Relaxed structures from a DFT study of these cases:
- a single Rh adatom on bare TiN(100)
- a 2-atom Rh cluster on bare TiN(100)
- a 3-atom Rh cluster on bare TiN(100)
- a 4-atom Rh cluster on bare TiN(100)
- a 5-atom Rh cluster on bare TiN(100)
- a 6-atom Rh cluster on bare TiN(100)

They can include metastable forms and reference structures, such as a clean host or a free molecule. Learned potentials proposed many of the starting structures, and made any amorphous part.

A slab (N52Rh5Ti52), relaxed in RPBE with the first 52 atoms held:
109
Lattice="10.77 0 0 0 10.77 0 0 0 24.9" pbc="T T F"
N 0 0 2
Ti 2.071 0.414 2
N 4.142 0.828 2
Ti 6.214 1.243 2
N 8.285 1.657 2
Ti 10.356 2.071 2
N 1.657 2.485 2
Ti 3.728 2.9 2
N 5.799 3.314 2
Ti 7.87 3.728 2
N 9.942 4.142 2
Ti 1.243 4.556 2
N 3.314 4.971 2
Ti 5.385 5.385 2
N 7.456 5.799 2
Ti 9.527 6.214 2
N 0.828 6.628 2
Ti 2.9 7.042 2
N 4.971 7.456 2
Ti 7.042 7.87 2
N 9.113 8.285 2
Ti 0.414 8.699 2
N 2.485 9.113 2
Ti 4.556 9.527 2
N 6.628 9.942 2
Ti 8.699 10.356 2
Ti 0 0 4.112
N 2.071 0.414 4.112
Ti 4.142 0.828 4.112
N 6.214 1.243 4.112
Ti 8.285 1.657 4.112
N 10.356 2.071 4.112
Ti 1.657 2.485 4.112
N 3.728 2.9 4.112
Ti 5.799 3.314 4.112
N 7.87 3.728 4.112
Ti 9.942 4.142 4.112
N 1.243 4.556 4.112
Ti 3.314 4.971 4.112
N 5.385 5.385 4.112
Ti 7.456 5.799 4.112
N 9.527 6.214 4.112
Ti 0.828 6.628 4.112
N 2.9 7.042 4.112
Ti 4.971 7.456 4.112
N 7.042 7.87 4.112
Ti 9.113 8.285 4.112
N 0.414 8.699 4.112
Ti 2.485 9.113 4.112
N 4.556 9.527 4.112
Ti 6.628 9.942 4.112
N 8.699 10.356 4.112
Ti 3.727 2.903 6.247
Ti 5.375 5.385 6.246
Ti 2.906 7.043 6.244
Ti 0.418 8.694 6.238
Ti 8.697 10.36 6.25
N 0 0.001 6.27
Ti 2.084 0.416 6.255
N 4.144 0.826 6.313
Ti 6.201 1.242 6.267
N 8.285 1.658 6.275
Ti 10.359 2.081 6.256
N 1.656 2.482 6.315
N 5.805 3.313 6.313
Ti 7.871 3.728 6.255
N 9.943 4.143 6.293
Ti 1.253 4.562 6.258
N 3.315 4.97 6.309
N 7.457 5.798 6.296
Ti 9.532 6.207 6.255
N 0.825 6.629 6.31
N 4.976 7.457 6.319
Ti 7.031 7.867 6.25
N 9.11 8.285 6.273
N 2.481 9.114 6.321
Ti 4.548 9.517 6.263
N 6.628 9.943 6.29
Ti 8.3 1.655 8.297
N 3.743 2.869 8.309
N 1.211 4.54 8.344
N 5.428 5.381 8.333
N 2.889 7.046 8.324
Ti 9.11 8.29 8.29
N 4.597 9.556 8.343
Ti 6.67 9.961 8.332
Ti 10.751 10.765 8.288
N 2.046 0.405 8.445
Ti 4.151 0.826 8.441
Ti 1.615 2.434 8.407
Ti 5.854 3.288 8.408
Ti 9.924 4.14 8.351
Ti 7.481 5.801 8.352
Ti 0.764 6.66 8.413
N 7.065 7.88 8.429
N 0.394 8.713 8.45
Ti 2.429 9.138 8.443
N 6.242 1.24 8.458
N 10.35 2.058 8.469
N 7.885 3.715 8.471
Ti 3.319 4.958 8.473
N 9.514 6.226 8.471
Ti 5.028 7.466 8.49
N 8.704 10.357 8.475
Rh 3.67 3.014 10.259
Rh 1.471 4.725 10.299
Rh 5.116 5.454 10.29
Rh 2.835 7.035 10.297
Rh 4.346 9.255 10.277

A slab (N52Rh5Ti52), relaxed in PBEsol with the first 52 atoms held:
109
Lattice="10.77 0 0 0 10.77 0 0 0 24.9" pbc="T T F"
N 0 0 2
Ti 2.071 0.414 2
N 4.142 0.828 2
Ti 6.214 1.243 2
N 8.285 1.657 2
Ti 10.356 2.071 2
N 1.657 2.485 2
Ti 3.728 2.9 2
N 5.799 3.314 2
Ti 7.87 3.728 2
N 9.942 4.142 2
Ti 1.243 4.556 2
N 3.314 4.971 2
Ti 5.385 5.385 2
N 7.456 5.799 2
Ti 9.527 6.214 2
N 0.828 6.628 2
Ti 2.9 7.042 2
N 4.971 7.456 2
Ti 7.042 7.87 2
N 9.113 8.285 2
Ti 0.414 8.699 2
N 2.485 9.113 2
Ti 4.556 9.527 2
N 6.628 9.942 2
Ti 8.699 10.356 2
Ti 0 0 4.112
N 2.071 0.414 4.112
Ti 4.142 0.828 4.112
N 6.214 1.243 4.112
Ti 8.285 1.657 4.112
N 10.356 2.071 4.112
Ti 1.657 2.485 4.112
N 3.728 2.9 4.112
Ti 5.799 3.314 4.112
N 7.87 3.728 4.112
Ti 9.942 4.142 4.112
N 1.243 4.556 4.112
Ti 3.314 4.971 4.112
N 5.385 5.385 4.112
Ti 7.456 5.799 4.112
N 9.527 6.214 4.112
Ti 0.828 6.628 4.112
N 2.9 7.042 4.112
Ti 4.971 7.456 4.112
N 7.042 7.87 4.112
Ti 9.113 8.285 4.112
N 0.414 8.699 4.112
Ti 2.485 9.113 4.112
N 4.556 9.527 4.112
Ti 6.628 9.942 4.112
N 8.699 10.356 4.112
N 0 0.003 6.217
Ti 2.085 0.411 6.202
Ti 6.203 1.247 6.208
N 8.286 1.659 6.219
Ti 10.361 2.083 6.196
Ti 3.728 2.9 6.208
N 5.804 3.31 6.248
Ti 7.872 3.727 6.194
N 9.941 4.14 6.234
Ti 1.247 4.559 6.199
N 3.315 4.969 6.241
Ti 5.38 5.38 6.199
N 7.46 5.796 6.232
Ti 9.528 6.202 6.19
N 0.819 6.629 6.239
Ti 2.901 7.048 6.191
N 4.981 7.458 6.247
Ti 7.037 7.869 6.183
N 9.111 8.286 6.214
Ti 0.417 8.693 6.18
Ti 4.547 9.519 6.229
N 6.63 9.945 6.23
Ti 8.698 10.364 6.185
N 4.145 0.825 6.253
N 1.658 2.479 6.253
N 2.481 9.116 6.261
Ti 8.304 1.657 8.199
N 3.746 2.852 8.221
Ti 9.919 4.133 8.248
N 1.206 4.548 8.225
N 5.444 5.369 8.244
Ti 7.493 5.795 8.235
N 2.87 7.041 8.211
Ti 9.104 8.293 8.187
Ti 6.674 9.971 8.218
Ti 10.752 10.767 8.192
N 2.05 0.401 8.347
Ti 4.156 0.828 8.298
Ti 1.619 2.426 8.286
Ti 5.863 3.292 8.28
Ti 3.311 4.974 8.314
Ti 0.727 6.66 8.278
Ti 5.063 7.467 8.322
N 7.073 7.881 8.309
N 0.39 8.714 8.334
Ti 2.421 9.126 8.324
N 4.611 9.571 8.281
N 8.708 10.359 8.35
N 6.243 1.237 8.352
N 10.351 2.058 8.354
N 7.885 3.714 8.358
N 9.508 6.228 8.353
Rh 3.657 3.219 10.098
Rh 1.417 4.671 10.134
Rh 5.002 5.614 10.132
Rh 2.703 6.906 10.127
Rh 4.282 8.959 10.115

A slab (N52Rh5Ti52), relaxed in RPBE with the first 52 atoms held:
109
Lattice="10.77 0 0 0 10.77 0 0 0 24.9" pbc="T T F"
N 0 0 2
Ti 2.071 0.414 2
N 4.142 0.828 2
Ti 6.214 1.243 2
N 8.285 1.657 2
Ti 10.356 2.071 2
N 1.657 2.485 2
Ti 3.728 2.9 2
N 5.799 3.314 2
Ti 7.87 3.728 2
N 9.942 4.142 2
Ti 1.243 4.556 2
N 3.314 4.971 2
Ti 5.385 5.385 2
N 7.456 5.799 2
Ti 9.527 6.214 2
N 0.828 6.628 2
Ti 2.9 7.042 2
N 4.971 7.456 2
Ti 7.042 7.87 2
N 9.113 8.285 2
Ti 0.414 8.699 2
N 2.485 9.113 2
Ti 4.556 9.527 2
N 6.628 9.942 2
Ti 8.699 10.356 2
Ti 0 0 4.112
N 2.071 0.414 4.112
Ti 4.142 0.828 4.112
N 6.214 1.243 4.112
Ti 8.285 1.657 4.112
N 10.356 2.071 4.112
Ti 1.657 2.485 4.112
N 3.728 2.9 4.112
Ti 5.799 3.314 4.112
N 7.87 3.728 4.112
Ti 9.942 4.142 4.112
N 1.243 4.556 4.112
Ti 3.314 4.971 4.112
N 5.385 5.385 4.112
Ti 7.456 5.799 4.112
N 9.527 6.214 4.112
Ti 0.828 6.628 4.112
N 2.9 7.042 4.112
Ti 4.971 7.456 4.112
N 7.042 7.87 4.112
Ti 9.113 8.285 4.112
N 0.414 8.699 4.112
Ti 2.485 9.113 4.112
N 4.556 9.527 4.112
Ti 6.628 9.942 4.112
N 8.699 10.356 4.112
Ti 6.21 1.238 6.25
Ti 3.731 2.904 6.25
Ti 9.522 6.217 6.25
Ti 0.419 8.696 6.25
N 10.769 0 6.274
Ti 2.076 0.411 6.261
N 4.142 0.831 6.304
N 8.284 1.658 6.274
Ti 10.356 2.071 6.26
N 1.657 2.484 6.274
N 5.8 3.311 6.304
Ti 7.866 3.731 6.261
N 9.943 4.143 6.274
Ti 1.246 4.561 6.261
N 3.31 4.966 6.318
Ti 5.383 5.388 6.271
N 7.461 5.795 6.318
N 0.826 6.627 6.304
Ti 2.903 7.044 6.271
N 4.971 7.456 6.292
Ti 7.038 7.868 6.271
N 9.116 8.285 6.304
N 2.481 9.117 6.318
Ti 4.559 9.524 6.271
N 6.632 9.946 6.318
Ti 8.696 10.351 6.261
Ti 10.759 0.009 8.297
Ti 8.293 1.668 8.297
Ti 1.648 2.475 8.297
Ti 9.953 4.134 8.297
N 5.394 5.339 8.305
N 2.854 7.033 8.305
N 7.088 7.879 8.305
N 4.548 9.573 8.305
Ti 4.138 0.843 8.37
Ti 5.803 3.299 8.37
Ti 3.277 4.92 8.438
Ti 7.507 5.762 8.438
Ti 0.814 6.624 8.37
Ti 4.971 7.456 8.445
Ti 9.128 8.289 8.37
Ti 2.435 9.15 8.438
Ti 6.665 9.992 8.438
N 2.049 0.422 8.464
N 6.228 1.256 8.466
N 10.356 2.071 8.466
N 3.714 2.886 8.466
N 7.892 3.72 8.465
N 1.235 4.535 8.465
N 9.541 6.199 8.466
N 0.401 8.713 8.466
N 8.707 10.378 8.464
Rh 5.352 5.598 10.28
Rh 3.11 7.075 10.281
Rh 6.829 7.84 10.281
Rh 4.588 9.317 10.281
Rh 4.971 7.457 12.077

A slab (N52Rh5Ti52), relaxed in PBEsol with the first 52 atoms held:
109
Lattice="10.77 0 0 0 10.77 0 0 0 24.9" pbc="T T F"
N 0 0 2
Ti 2.071 0.414 2
N 4.142 0.828 2
Ti 6.214 1.243 2
N 8.285 1.657 2
Ti 10.356 2.071 2
N 1.657 2.485 2
Ti 3.728 2.9 2
N 5.799 3.314 2
Ti 7.87 3.728 2
N 9.942 4.142 2
Ti 1.243 4.556 2
N 3.314 4.971 2
Ti 5.385 5.385 2
N 7.456 5.799 2
Ti 9.527 6.214 2
N 0.828 6.628 2
Ti 2.9 7.042 2
N 4.971 7.456 2
Ti 7.042 7.87 2
N 9.113 8.285 2
Ti 0.414 8.699 2
N 2.485 9.113 2
Ti 4.556 9.527 2
N 6.628 9.942 2
Ti 8.699 10.356 2
Ti 0 0 4.112
N 2.071 0.414 4.112
Ti 4.142 0.828 4.112
N 6.214 1.243 4.112
Ti 8.285 1.657 4.112
N 10.356 2.071 4.112
Ti 1.657 2.485 4.112
N 3.728 2.9 4.112
Ti 5.799 3.314 4.112
N 7.87 3.728 4.112
Ti 9.942 4.142 4.112
N 1.243 4.556 4.112
Ti 3.314 4.971 4.112
N 5.385 5.385 4.112
Ti 7.456 5.799 4.112
N 9.527 6.214 4.112
Ti 0.828 6.628 4.112
N 2.9 7.042 4.112
Ti 4.971 7.456 4.112
N 7.042 7.87 4.112
Ti 9.113 8.285 4.112
N 0.414 8.699 4.112
Ti 2.485 9.113 4.112
N 4.556 9.527 4.112
Ti 6.628 9.942 4.112
N 8.699 10.356 4.112
N 0 0 6.218
Ti 2.076 0.412 6.198
N 4.142 0.832 6.244
Ti 6.209 1.239 6.191
N 8.284 1.657 6.218
Ti 10.356 2.071 6.194
N 1.657 2.485 6.218
Ti 3.732 2.904 6.191
N 5.8 3.31 6.244
Ti 7.865 3.73 6.198
N 9.942 4.142 6.218
Ti 1.245 4.562 6.198
Ti 5.383 5.387 6.214
Ti 9.523 6.217 6.191
N 0.825 6.627 6.244
Ti 2.902 7.044 6.214
N 4.971 7.456 6.229
Ti 7.04 7.869 6.214
N 9.116 8.285 6.244
Ti 0.418 8.695 6.191
Ti 4.558 9.525 6.214
Ti 8.697 10.351 6.198
N 3.309 4.965 6.256
N 7.462 5.794 6.256
N 2.48 9.118 6.256
N 6.633 9.947 6.256
Ti 10.758 0.009 8.197
Ti 8.293 1.669 8.197
Ti 1.648 2.473 8.197
Ti 9.954 4.134 8.197
N 5.395 5.332 8.197
N 2.846 7.032 8.197
N 7.095 7.88 8.197
N 4.546 9.58 8.197
N 2.049 0.422 8.348
Ti 4.137 0.846 8.261
N 10.356 2.071 8.345
Ti 5.804 3.296 8.261
N 7.893 3.72 8.348
N 1.235 4.535 8.348
Ti 3.273 4.913 8.311
Ti 7.514 5.758 8.311
Ti 0.811 6.623 8.261
Ti 4.971 7.456 8.308
Ti 9.13 8.29 8.261
Ti 2.428 9.154 8.312
Ti 6.669 9.999 8.312
N 8.707 10.378 8.348
N 6.229 1.256 8.351
N 3.713 2.886 8.351
N 9.54 6.198 8.351
N 0.401 8.714 8.351
Rh 5.346 5.634 10.117
Rh 3.147 7.082 10.117
Rh 6.794 7.833 10.117
Rh 4.596 9.28 10.117
Rh 4.971 7.457 11.86

A slab (N52Rh6Ti52), relaxed in r2SCAN+rVV10 with the first 52 atoms held:
110
Lattice="10.77 0 0 0 10.77 0 0 0 24.9" pbc="T T F"
N 0 0 2
Ti 2.071 0.414 2
N 4.142 0.828 2
Ti 6.214 1.243 2
N 8.285 1.657 2
Ti 10.356 2.071 2
N 1.657 2.485 2
Ti 3.728 2.9 2
N 5.799 3.314 2
Ti 7.87 3.728 2
N 9.942 4.142 2
Ti 1.243 4.556 2
N 3.314 4.971 2
Ti 5.385 5.385 2
N 7.456 5.799 2
Ti 9.527 6.214 2
N 0.828 6.628 2
Ti 2.9 7.042 2
N 4.971 7.456 2
Ti 7.042 7.87 2
N 9.113 8.285 2
Ti 0.414 8.699 2
N 2.485 9.113 2
Ti 4.556 9.527 2
N 6.628 9.942 2
Ti 8.699 10.356 2
Ti 0 0 4.112
N 2.071 0.414 4.112
Ti 4.142 0.828 4.112
N 6.214 1.243 4.112
Ti 8.285 1.657 4.112
N 10.356 2.071 4.112
Ti 1.657 2.485 4.112
N 3.728 2.9 4.112
Ti 5.799 3.314 4.112
N 7.87 3.728 4.112
Ti 9.942 4.142 4.112
N 1.243 4.556 4.112
Ti 3.314 4.971 4.112
N 5.385 5.385 4.112
Ti 7.456 5.799 4.112
N 9.527 6.214 4.112
Ti 0.828 6.628 4.112
N 2.9 7.042 4.112
Ti 4.971 7.456 4.112
N 7.042 7.87 4.112
Ti 9.113 8.285 4.112
N 0.414 8.699 4.112
Ti 2.485 9.113 4.112
N 4.556 9.527 4.112
Ti 6.628 9.942 4.112
N 8.699 10.356 4.112
Ti 2.063 0.42 6.19
N 4.146 0.833 6.248
Ti 3.734 2.904 6.204
Ti 7.875 3.712 6.219
Ti 1.255 4.535 6.211
Ti 5.375 5.369 6.216
N 7.455 5.798 6.24
Ti 9.526 6.21 6.218
N 0.823 6.627 6.245
Ti 2.901 7.059 6.206
Ti 7.03 7.877 6.216
N 9.112 8.283 6.243
Ti 0.426 8.719 6.198
Ti 4.535 9.541 6.243
Ti 8.708 10.37 6.23
Ti 6.206 1.242 6.256
N 8.296 1.655 6.278
Ti 10.38 2.054 6.253
N 1.659 2.495 6.274
N 5.808 3.315 6.279
N 9.945 4.137 6.263
N 3.312 4.979 6.258
N 4.971 7.456 6.262
N 2.477 9.104 6.26
N 6.628 9.941 6.286
N 10.764 10.764 6.273
N 2.073 0.407 8.111
Ti 7.472 5.818 8.233
Ti 0.799 6.624 8.232
Ti 9.102 8.265 8.236
N 6.269 1.235 8.289
Ti 8.305 1.644 8.325
N 3.727 2.917 8.266
Ti 9.943 4.17 8.264
N 1.236 4.572 8.342
Ti 3.259 5.037 8.326
N 2.877 7.032 8.343
Ti 4.984 7.435 8.283
N 4.593 9.482 8.284
Ti 6.653 9.904 8.342
Ti 4.065 0.817 8.406
N 10.327 2.104 8.364
Ti 5.865 3.349 8.377
N 7.88 3.741 8.37
N 5.409 5.404 8.366
N 9.527 6.212 8.389
N 7.048 7.864 8.391
N 0.383 8.655 8.358
N 8.713 10.336 8.362
Ti 1.693 2.474 8.494
Ti 2.436 9.102 8.468
Ti 0.048 10.716 8.466
Rh 4.006 3.519 10.14
Rh 5.7 1.32 10.161
Rh 0.262 1.593 10.244
Rh 4.053 9.796 10.177
Rh 2.864 1.325 10.602
Rh 1.402 9.979 10.567

A slab (N52Rh6Ti52), relaxed in r2SCAN+rVV10 with the first 52 atoms held:
110
Lattice="10.77 0 0 0 10.77 0 0 0 24.9" pbc="T T F"
N 0 0 2
Ti 2.071 0.414 2
N 4.142 0.828 2
Ti 6.214 1.243 2
N 8.285 1.657 2
Ti 10.356 2.071 2
N 1.657 2.485 2
Ti 3.728 2.9 2
N 5.799 3.314 2
Ti 7.87 3.728 2
N 9.942 4.142 2
Ti 1.243 4.556 2
N 3.314 4.971 2
Ti 5.385 5.385 2
N 7.456 5.799 2
Ti 9.527 6.214 2
N 0.828 6.628 2
Ti 2.9 7.042 2
N 4.971 7.456 2
Ti 7.042 7.87 2
N 9.113 8.285 2
Ti 0.414 8.699 2
N 2.485 9.113 2
Ti 4.556 9.527 2
N 6.628 9.942 2
Ti 8.699 10.356 2
Ti 0 0 4.112
N 2.071 0.414 4.112
Ti 4.142 0.828 4.112
N 6.214 1.243 4.112
Ti 8.285 1.657 4.112
N 10.356 2.071 4.112
Ti 1.657 2.485 4.112
N 3.728 2.9 4.112
Ti 5.799 3.314 4.112
N 7.87 3.728 4.112
Ti 9.942 4.142 4.112
N 1.243 4.556 4.112
Ti 3.314 4.971 4.112
N 5.385 5.385 4.112
Ti 7.456 5.799 4.112
N 9.527 6.214 4.112
Ti 0.828 6.628 4.112
N 2.9 7.042 4.112
Ti 4.971 7.456 4.112
N 7.042 7.87 4.112
Ti 9.113 8.285 4.112
N 0.414 8.699 4.112
Ti 2.485 9.113 4.112
N 4.556 9.527 4.112
Ti 6.628 9.942 4.112
N 8.699 10.356 4.112
Ti 2.071 0.41 6.2
Ti 6.214 1.238 6.215
Ti 10.347 2.064 6.215
N 1.655 2.485 6.239
Ti 3.744 2.903 6.215
Ti 7.855 3.725 6.215
N 9.943 4.142 6.239
Ti 1.251 4.564 6.214
Ti 5.384 5.39 6.215
Ti 9.528 6.217 6.2
Ti 2.909 7.049 6.231
Ti 7.046 7.867 6.19
Ti 0.414 8.699 6.225
Ti 4.553 9.531 6.19
Ti 8.69 10.348 6.231
N -0.001 0 6.255
N 4.135 0.834 6.273
N 8.286 1.66 6.265
N 5.799 3.314 6.272
N 3.312 4.968 6.265
N 7.463 5.794 6.273
N 0.829 6.627 6.255
N 4.97 7.455 6.256
N 9.12 8.283 6.278
N 2.478 9.115 6.278
N 6.629 9.943 6.256
N 6.221 1.276 8.237
Ti 1.638 2.482 8.231
Ti 9.96 4.145 8.231
N 5.377 5.351 8.237
N 7.055 7.859 8.228
N 4.543 9.539 8.228
Ti 0.007 0.004 8.275
Ti 8.332 1.713 8.312
Ti 3.267 4.915 8.312
Ti 0.821 6.624 8.275
N 2.854 7.01 8.275
N 8.744 10.387 8.276
N 2.055 0.426 8.376
Ti 4.085 0.868 8.36
N 10.364 2.084 8.381
N 3.701 2.898 8.375
Ti 5.799 3.314 8.375
N 7.898 3.73 8.375
N 1.235 4.543 8.381
Ti 7.514 5.759 8.36
N 9.544 6.201 8.376
Ti 4.98 7.453 8.372
Ti 9.145 8.25 8.369
N 0.414 8.699 8.371
Ti 2.454 9.148 8.369
Ti 6.618 9.944 8.372
Rh 6.156 1.04 10.153
Rh 5.442 5.588 10.153
Rh 3.289 7.298 10.168
Rh 6.926 7.82 10.175
Rh 4.673 9.578 10.175
Rh 8.309 10.101 10.168

A slab (N52Rh6Ti52), relaxed in r2SCAN+rVV10 with the first 52 atoms held:
110
Lattice="10.77 0 0 0 10.77 0 0 0 24.9" pbc="T T F"
N 0 0 2
Ti 2.071 0.414 2
N 4.142 0.828 2
Ti 6.214 1.243 2
N 8.285 1.657 2
Ti 10.356 2.071 2
N 1.657 2.485 2
Ti 3.728 2.9 2
N 5.799 3.314 2
Ti 7.87 3.728 2
N 9.942 4.142 2
Ti 1.243 4.556 2
N 3.314 4.971 2
Ti 5.385 5.385 2
N 7.456 5.799 2
Ti 9.527 6.214 2
N 0.828 6.628 2
Ti 2.9 7.042 2
N 4.971 7.456 2
Ti 7.042 7.87 2
N 9.113 8.285 2
Ti 0.414 8.699 2
N 2.485 9.113 2
Ti 4.556 9.527 2
N 6.628 9.942 2
Ti 8.699 10.356 2
Ti 0 0 4.112
N 2.071 0.414 4.112
Ti 4.142 0.828 4.112
N 6.214 1.243 4.112
Ti 8.285 1.657 4.112
N 10.356 2.071 4.112
Ti 1.657 2.485 4.112
N 3.728 2.9 4.112
Ti 5.799 3.314 4.112
N 7.87 3.728 4.112
Ti 9.942 4.142 4.112
N 1.243 4.556 4.112
Ti 3.314 4.971 4.112
N 5.385 5.385 4.112
Ti 7.456 5.799 4.112
N 9.527 6.214 4.112
Ti 0.828 6.628 4.112
N 2.9 7.042 4.112
Ti 4.971 7.456 4.112
N 7.042 7.87 4.112
Ti 9.113 8.285 4.112
N 0.414 8.699 4.112
Ti 2.485 9.113 4.112
N 4.556 9.527 4.112
Ti 6.628 9.942 4.112
N 8.699 10.356 4.112
N 10.768 0.001 6.239
Ti 2.074 0.406 6.196
Ti 6.203 1.233 6.237
Ti 10.356 2.078 6.212
N 1.657 2.487 6.237
Ti 3.741 2.897 6.215
Ti 7.858 3.73 6.223
N 9.942 4.145 6.24
Ti 1.248 4.57 6.214
Ti 5.383 5.382 6.225
Ti 9.524 6.214 6.208
Ti 2.905 7.046 6.222
N 4.972 7.454 6.249
Ti 7.036 7.866 6.217
Ti 0.42 8.69 6.203
Ti 4.559 9.534 6.224
Ti 8.692 10.354 6.207
N 4.135 0.832 6.279
N 8.288 1.66 6.251
N 5.801 3.309 6.278
N 3.312 4.964 6.281
N 7.462 5.795 6.28
N 0.826 6.627 6.263
N 9.119 8.284 6.263
N 2.478 9.116 6.274
N 6.637 9.944 6.27
Ti 10.764 0.007 8.228
Ti 1.636 2.486 8.226
Ti 9.956 4.143 8.236
N 5.402 5.332 8.222
N 2.852 7.031 8.221
N 7.1 7.878 8.225
N 4.534 9.556 8.218
N 6.267 1.286 8.279
Ti 8.327 1.685 8.261
Ti 0.816 6.626 8.303
Ti 9.135 8.284 8.295
N 8.72 10.369 8.348
N 2.05 0.427 8.361
Ti 4.081 0.828 8.379
N 10.363 2.074 8.387
N 3.706 2.89 8.362
Ti 5.807 3.316 8.368
N 7.899 3.731 8.379
N 1.242 4.541 8.381
Ti 3.282 4.923 8.367
Ti 7.505 5.773 8.365
N 9.541 6.201 8.381
Ti 4.972 7.449 8.365
N 0.398 8.713 8.375
Ti 2.424 9.135 8.379
Ti 6.703 9.946 8.4
Rh 5.934 0.795 10.143
Rh 5.32 5.645 10.158
Rh 3.108 7.109 10.181
Rh 6.733 7.925 10.172
Rh 4.45 9.319 10.181
Rh 4.916 7.505 11.935

A slab (N52Rh6Ti52), relaxed in RPBE with the first 52 atoms held:
110
Lattice="10.77 0 0 0 10.77 0 0 0 24.9" pbc="T T F"
N 0 0 2
Ti 2.071 0.414 2
N 4.142 0.828 2
Ti 6.214 1.243 2
N 8.285 1.657 2
Ti 10.356 2.071 2
N 1.657 2.485 2
Ti 3.728 2.9 2
N 5.799 3.314 2
Ti 7.87 3.728 2
N 9.942 4.142 2
Ti 1.243 4.556 2
N 3.314 4.971 2
Ti 5.385 5.385 2
N 7.456 5.799 2
Ti 9.527 6.214 2
N 0.828 6.628 2
Ti 2.9 7.042 2
N 4.971 7.456 2
Ti 7.042 7.87 2
N 9.113 8.285 2
Ti 0.414 8.699 2
N 2.485 9.113 2
Ti 4.556 9.527 2
N 6.628 9.942 2
Ti 8.699 10.356 2
Ti 0 0 4.112
N 2.071 0.414 4.112
Ti 4.142 0.828 4.112
N 6.214 1.243 4.112
Ti 8.285 1.657 4.112
N 10.356 2.071 4.112
Ti 1.657 2.485 4.112
N 3.728 2.9 4.112
Ti 5.799 3.314 4.112
N 7.87 3.728 4.112
Ti 9.942 4.142 4.112
N 1.243 4.556 4.112
Ti 3.314 4.971 4.112
N 5.385 5.385 4.112
Ti 7.456 5.799 4.112
N 9.527 6.214 4.112
Ti 0.828 6.628 4.112
N 2.9 7.042 4.112
Ti 4.971 7.456 4.112
N 7.042 7.87 4.112
Ti 9.113 8.285 4.112
N 0.414 8.699 4.112
Ti 2.485 9.113 4.112
N 4.556 9.527 4.112
Ti 6.628 9.942 4.112
N 8.699 10.356 4.112
Ti 2.065 0.42 6.231
Ti 3.73 2.902 6.237
Ti 1.253 4.534 6.25
Ti 2.899 7.061 6.242
Ti 0.426 8.72 6.232
N 4.145 0.834 6.297
Ti 6.206 1.242 6.299
N 8.296 1.655 6.317
Ti 10.38 2.054 6.287
N 1.66 2.493 6.317
N 5.806 3.314 6.321
Ti 7.876 3.714 6.259
N 9.947 4.135 6.298
N 3.311 4.977 6.297
Ti 5.377 5.371 6.255
N 7.455 5.798 6.274
Ti 9.525 6.211 6.261
N 0.824 6.628 6.278
N 4.969 7.458 6.298
Ti 7.032 7.877 6.258
N 9.114 8.284 6.277
N 2.478 9.107 6.301
Ti 4.533 9.542 6.284
N 6.626 9.943 6.325
Ti 8.709 10.368 6.272
N 10.766 10.765 6.314
N 2.069 0.407 8.19
Ti 9.944 4.171 8.324
Ti 7.472 5.817 8.295
Ti 0.8 6.626 8.29
Ti 4.982 7.433 8.343
Ti 9.103 8.264 8.297
N 6.264 1.234 8.375
Ti 8.307 1.644 8.39
N 3.727 2.92 8.362
Ti 5.864 3.35 8.443
N 1.235 4.571 8.425
Ti 3.261 5.036 8.384
N 5.407 5.405 8.45
N 2.876 7.036 8.425
N 0.385 8.656 8.436
N 4.588 9.484 8.373
Ti 6.658 9.901 8.403
N 8.716 10.335 8.446
Ti 4.072 0.821 8.503
N 10.332 2.1 8.47
N 7.882 3.742 8.452
N 9.527 6.211 8.476
N 7.049 7.862 8.479
Ti 1.69 2.47 8.597
Ti 2.433 9.104 8.561
Ti 0.049 10.715 8.557
Rh 5.759 1.315 10.288
Rh 4.019 3.531 10.267
Rh 4.072 9.777 10.306
Rh 0.24 1.589 10.395
Rh 2.867 1.325 10.771
Rh 1.403 9.963 10.77
